Relaxed structures: RbAlHf2O6

In RbAlHf2O6, every Al atom was replaced by Sc, Ga or In. Each began in the structure of RbAlHf2O6, and the atoms and the lattice relaxed within its symmetry.

RbAlHf2O6 (P4/mmm), relaxed in PBEsol (VASP):
{"group": "P4/mmm", "cell": {"a": 5.908, "c": 4.052}, "sites": [["Al", "1a", 0, 0, 0], ["Hf", "2f", 0, 0.5, 0], ["O", "2e", 0, 0.5, 0.5], ["O", "4j", 0.2196, 0.2196, 0], ["Rb", "1d", 0.5, 0.5, 0.5]]}

RbAlHf2O6 (P4/mmm), relaxed in r2SCAN (VASP):
{"group": "P4/mmm", "cell": {"a": 5.918, "c": 4.053}, "sites": [["Al", "1a", 0, 0, 0], ["Hf", "2f", 0, 0.5, 0], ["O", "2e", 0, 0.5, 0.5], ["O", "4j", 0.2184, 0.2184, 0], ["Rb", "1d", 0.5, 0.5, 0.5]]}

RbScHf2O6 (P4/mmm), unstable to distortion according to a learned potential, relaxed in r2SCAN (VASP):
{"group": "P4/mmm", "cell": {"a": 6.043, "c": 4.054}, "sites": [["Hf", "2f", 0, 0.5, 0], ["O", "2e", 0, 0.5, 0.5], ["O", "4j", 0.2349, 0.2349, 0], ["Rb", "1d", 0.5, 0.5, 0.5], ["Sc", "1a", 0, 0, 0]]}

RbInHf2O6 (P4/mmm), unstable to distortion according to a learned potential, relaxed in r2SCAN (VASP):
{"group": "P4/mmm", "cell": {"a": 6.08, "c": 4.039}, "sites": [["Hf", "2f", 0, 0.5, 0], ["In", "1a", 0, 0, 0], ["O", "2e", 0, 0.5, 0.5], ["O", "4j", 0.2417, 0.2417, 0], ["Rb", "1d", 0.5, 0.5, 0.5]]}

RbScHf2O6 (P4/mmm), held on the lattice of RbAlHf2O6, relaxed in PBEsol (VASP):
{"group": "P4/mmm", "cell": {"a": 5.908, "c": 4.052}, "sites": [["Hf", "2f", 0, 0.5, 0], ["O", "2e", 0, 0.5, 0.5], ["O", "4j", 0.2375, 0.2375, 0], ["Rb", "1d", 0.5, 0.5, 0.5], ["Sc", "1a", 0, 0, 0]]}

RbScHf2O6 (P4/mmm), held on the lattice of RbAlHf2O6, relaxed in r2SCAN (VASP):
{"group": "P4/mmm", "cell": {"a": 5.918, "c": 4.053}, "sites": [["Hf", "2f", 0, 0.5, 0], ["O", "2e", 0, 0.5, 0.5], ["O", "4j", 0.2377, 0.2377, 0], ["Rb", "1d", 0.5, 0.5, 0.5], ["Sc", "1a", 0, 0, 0]]}
